Relaxed surfaces of CaSr3O4 (Pm-3m)

Miller indices refer to the conventional cell with roughly a = 5.1 Å. A slab's termination, or an adsorbate's site, needn't be the most stable one. Unless it was free, the lattice is the bulk crystal's, which may come from another functional.

A (100) slab (4 Ca, 16 O and 12 Sr atoms), relaxed in r2SCAN with the first 8 atoms held:
32
Lattice="5.0819 5.0819 0 -5.0819 5.0819 0 0 0 23.0228" pbc="T T F"
Sr 2.539 2.54 6.425
Sr 2.537 7.624 6.425
O -0.025 2.533 6.546
O -0.027 7.619 6.544
O -2.668 5.08 6.576
O 2.412 5.081 6.574
Ca -5.031 5.085 6.656
Ca 0.054 5.084 6.656
Sr -0.003 2.541 9.031
O 2.538 2.541 8.991
Sr -2.543 5.082 9.036
O -0.005 5.082 9.015
Sr 2.539 5.082 9.036
O 5.076 5.082 9.015
Sr -0.004 7.623 9.03
O 2.538 7.623 8.99
O -0.004 2.54 11.606
Sr 2.534 2.54 11.568
Ca -5.078 5.082 11.586
O -2.562 5.081 11.609
Ca 0.004 5.082 11.586
O 2.52 5.081 11.609
O -0.004 7.621 11.606
Sr 2.534 7.622 11.568
O -0.004 5.081 13.891
O 5.078 5.081 13.891
Sr -0.004 2.54 14.1
O 2.537 2.54 14.098
Sr -2.546 5.081 14.073
Sr 2.536 5.081 14.073
Sr -0.004 7.622 14.1
O 2.537 7.622 14.098

A (100) slab with H2O added as an adsorbate (4 Ca, 2 H, 17 O and 12 Sr atoms), relaxed in r2SCAN with the first 8 atoms held:
35
Lattice="5.0819 5.0819 0 -5.0819 5.0819 0 0 0 23.0228" pbc="T T F"
Sr 2.539 2.54 6.425
Sr 2.537 7.624 6.425
O -0.025 2.533 6.546
O -0.027 7.619 6.544
O -2.668 5.08 6.576
O 2.412 5.081 6.574
Ca -5.031 5.085 6.656
Ca 0.054 5.084 6.656
O 0 0.003 9.003
Sr -0.002 2.538 9.03
O 2.534 2.537 8.994
Sr -2.542 5.082 9.035
O -0.005 5.082 9.009
Sr 2.547 5.077 9.041
Sr -0.007 7.629 9.037
O 2.537 7.622 8.999
Sr -2.544 2.545 11.53
Ca 0.012 0.021 11.631
O -0.019 2.544 11.615
Sr 2.515 2.523 11.554
O -2.533 5.069 11.633
Ca -0.029 5.061 11.582
O 2.577 5.076 11.612
O -0.013 7.647 11.605
O 0.044 5.124 13.816
O -5.077 5.085 13.932
Sr 2.539 5.014 14.044
O 2.434 7.53 14.028
O 2.522 2.535 14.1
Sr -0.079 7.619 14.075
Sr 0.043 2.586 14.239
Sr -2.494 5.127 14.201
H -2.387 2.712 14.966
O -1.582 3.517 16.034
H -1.702 3.423 16.978

A (100) slab with H2O added as an adsorbate (4 Ca, 2 H, 17 O and 12 Sr atoms), relaxed in r2SCAN with the first 8 atoms held:
35
Lattice="5.0819 5.0819 0 -5.0819 5.0819 0 0 0 23.0228" pbc="T T F"
O -2.541 2.541 6.425
Sr -0.001 2.541 6.439
O 2.541 2.541 6.425
Sr -0.001 7.622 6.439
Sr -2.542 5.081 6.472
Sr 2.541 5.081 6.472
O 0 0 6.646
O 0 5.081 6.646
O 0 2.542 8.938
O -2.544 5.082 8.934
O 2.54 5.083 8.922
O 0.001 7.624 8.925
Sr -2.535 2.545 8.966
Sr 2.539 2.538 8.967
Ca -5.079 5.084 8.953
Ca -0.005 5.075 8.953
Sr 0.002 2.535 11.523
O 2.542 2.542 11.548
Sr -2.546 5.082 11.515
O -0.002 5.082 11.494
Sr 2.53 5.088 11.467
O 5.072 5.074 11.508
Sr 0.007 7.611 11.472
O -2.536 2.545 11.553
Ca 4.927 4.927 13.898
Ca -0.005 5.092 13.889
O 2.602 5.092 13.923
O 0.015 2.682 14.012
O -2.383 5.087 13.98
O 0.014 7.655 13.952
Sr -2.534 2.552 14.14
Sr 2.576 2.584 14.113
H 0.546 1.717 15.188
H -3.358 5.618 15.188
O -4.117 6.035 15.733

A (100) slab with NH3 added as an adsorbate (4 Ca, 3 H, 1 N, 16 O and 12 Sr atoms), relaxed in r2SCAN with the first 8 atoms held:
36
Lattice="5.0819 5.0819 0 -5.0819 5.0819 0 0 0 23.0228" pbc="T T F"
O -2.541 2.541 6.425
Sr -0.001 2.541 6.439
O 2.541 2.541 6.425
Sr -0.001 7.622 6.439
Sr -2.542 5.081 6.472
Sr 2.541 5.081 6.472
O 0 0 6.646
O 0 5.081 6.646
O 0.003 2.545 8.941
O -2.545 5.085 8.926
O 2.541 5.085 8.927
O 0.003 7.627 8.931
Sr -2.534 2.543 8.965
Sr 2.542 2.543 8.965
Ca -5.076 5.086 8.954
Ca 0.007 5.079 8.958
Sr 0.011 2.536 11.522
O -5.076 5.085 11.501
Sr -2.538 5.087 11.49
O 0.006 5.09 11.492
Sr 2.561 5.086 11.494
Sr 0.01 7.627 11.483
O -2.527 2.545 11.551
O -2.533 7.628 11.551
O -2.624 5.098 13.942
Ca 0.051 5.1 13.868
O 2.448 5.102 13.947
O -0.006 2.704 14.032
O -0.004 7.65 13.977
Ca 0.071 10.051 13.965
Sr -2.525 2.554 14.084
Sr 2.553 2.56 14.085
H -0.017 1.811 15.678
N -0.045 0.953 16.275
H -0.905 0.945 16.811
H 0.722 0.979 16.937

A (100) slab with NH3 added as an adsorbate (4 Ca, 3 H, 1 N, 16 O and 12 Sr atoms), relaxed in r2SCAN with the first 8 atoms held:
36
Lattice="5.0819 5.0819 0 -5.0819 5.0819 0 0 0 23.0228" pbc="T T F"
Sr 2.539 2.54 6.425
Sr 2.537 7.624 6.425
O -0.025 2.533 6.546
O -0.027 7.619 6.544
O -2.668 5.08 6.576
O 2.412 5.081 6.574
Ca -5.031 5.085 6.656
Ca 0.054 5.084 6.656
Sr -0.003 2.541 9.03
O 2.54 2.541 8.989
Sr -2.541 5.081 9.035
O -0.005 5.081 9.015
Sr 2.541 5.083 9.035
O 5.076 5.082 9.016
Sr -0.001 7.623 9.033
O 2.539 7.623 8.999
Ca -0.004 0.012 11.58
Sr -2.539 2.541 11.572
O -0.008 2.541 11.598
Sr 2.532 2.541 11.554
O -2.549 5.08 11.605
Ca -0.003 5.07 11.581
O 2.532 5.084 11.606
O -0.003 7.622 11.598
O -0.007 5.084 13.877
O 5.075 5.08 13.875
Sr -2.545 5.092 14.048
O 2.542 2.541 14.087
Sr 2.537 5.072 14.051
Sr -0.019 7.623 14.084
O 2.497 7.623 14.146
Sr 0.034 2.54 14.167
H -1.993 2.566 15.881
N -1.292 2.577 16.66
H -1.437 3.411 17.218
H -1.471 1.79 17.272

A (100) slab with NH3 added as an adsorbate (4 Ca, 3 H, 1 N, 16 O and 12 Sr atoms), relaxed in r2SCAN with the first 8 atoms held:
36
Lattice="5.0819 5.0819 0 -5.0819 5.0819 0 0 0 23.0228" pbc="T T F"
Sr 2.539 2.54 6.425
Sr 2.537 7.624 6.425
O -0.025 2.533 6.546
O -0.027 7.619 6.544
O -2.668 5.08 6.576
O 2.412 5.081 6.574
Ca -5.031 5.085 6.656
Ca 0.054 5.084 6.656
O -2.541 2.54 8.984
Sr 0.001 2.543 9.029
O 2.54 2.541 8.994
Sr -2.539 5.083 9.037
O -0.005 5.081 9.019
Sr 2.54 5.08 9.038
O 5.077 5.083 9.022
Sr -0.003 7.622 9.029
Ca 0.004 0.004 11.571
Sr -2.54 2.541 11.55
O -0.001 2.544 11.606
O -2.549 5.082 11.602
Ca -0.01 5.081 11.591
O 2.526 5.079 11.603
Sr -2.544 7.617 11.575
O -0.006 7.619 11.598
O 0 5.085 13.913
O 5.072 5.082 13.869
Sr -0.01 2.54 14.098
O 2.54 2.563 14.129
Sr -2.572 5.044 14.104
Sr 2.539 5.092 14.059
Sr 0.013 7.637 14.072
O 2.539 7.613 14.067
H -1.997 6.938 15.86
H -0.784 5.82 16.152
N -1.676 6.178 16.49
H -1.561 6.518 17.434

A (100) slab with NH3 added as an adsorbate (4 Ca, 3 H, 1 N, 16 O and 12 Sr atoms), relaxed in r2SCAN with the first 8 atoms held:
36
Lattice="5.0819 5.0819 0 -5.0819 5.0819 0 0 0 23.0228" pbc="T T F"
O -2.541 2.541 6.425
Sr -0.001 2.541 6.439
O 2.541 2.541 6.425
Sr -0.001 7.622 6.439
Sr -2.542 5.081 6.472
Sr 2.541 5.081 6.472
O 0 0 6.646
O 0 5.081 6.646
O 0.003 2.537 8.942
Ca -5.076 5.082 8.949
O -2.556 5.081 8.925
O 2.535 5.081 8.922
O 0.003 7.631 8.93
Sr -2.536 2.54 8.966
Ca 0.004 5.084 8.959
Sr -2.535 7.622 8.97
O 0.003 0.006 11.53
Sr 0.006 2.536 11.479
Sr -2.547 5.073 11.505
O -0.019 5.09 11.47
Sr 2.553 5.086 11.503
Sr 0.02 7.635 11.477
O -2.516 2.534 11.553
O -2.529 7.62 11.561
Ca -0.007 5.176 13.849
O 2.279 5.06 13.9
O 0.035 2.769 13.974
O -2.603 5.086 13.96
O 0 7.627 13.981
Ca 0.153 9.991 14.03
Sr -2.487 7.671 14.115
Sr 2.522 7.54 14.211
H -0.198 2.252 14.806
N -0.711 1.098 15.908
H 3.528 5.643 16.11
H -0.313 1.309 16.818

A (100) slab with NH3 added as an adsorbate (4 Ca, 3 H, 1 N, 16 O and 12 Sr atoms), relaxed in r2SCAN with the first 8 atoms held:
36
Lattice="5.0819 5.0819 0 -5.0819 5.0819 0 0 0 23.0228" pbc="T T F"
O -2.541 2.541 6.425
Sr -0.001 2.541 6.439
O 2.541 2.541 6.425
Sr -0.001 7.622 6.439
Sr -2.542 5.081 6.472
Sr 2.541 5.081 6.472
O 0 0 6.646
O 0 5.081 6.646
O 0 2.543 8.94
O -2.548 5.082 8.926
O 2.538 5.082 8.926
O 0 7.624 8.929
Ca 0.003 0.002 8.953
Sr -2.537 2.541 8.965
Sr 2.539 2.541 8.964
Ca 0.003 5.076 8.956
O -2.533 2.541 11.548
Sr 0.004 2.534 11.523
Sr -2.546 5.082 11.492
O 0.001 5.085 11.491
Sr 2.555 5.082 11.49
O -2.54 7.622 11.548
Sr 0.003 7.619 11.478
O -0.002 10.158 11.504
O -2.654 5.086 13.944
Ca 0.055 5.102 13.866
O 2.458 5.091 13.943
O -0.015 2.723 14.029
O -0.014 7.624 13.972
Ca 0.044 10.023 13.953
Sr 2.538 2.546 14.087
Sr -2.533 2.553 14.083
H -0.07 1.829 15.613
N -0.102 0.987 16.24
H -0.966 0.989 16.768
H 0.658 1.036 16.907
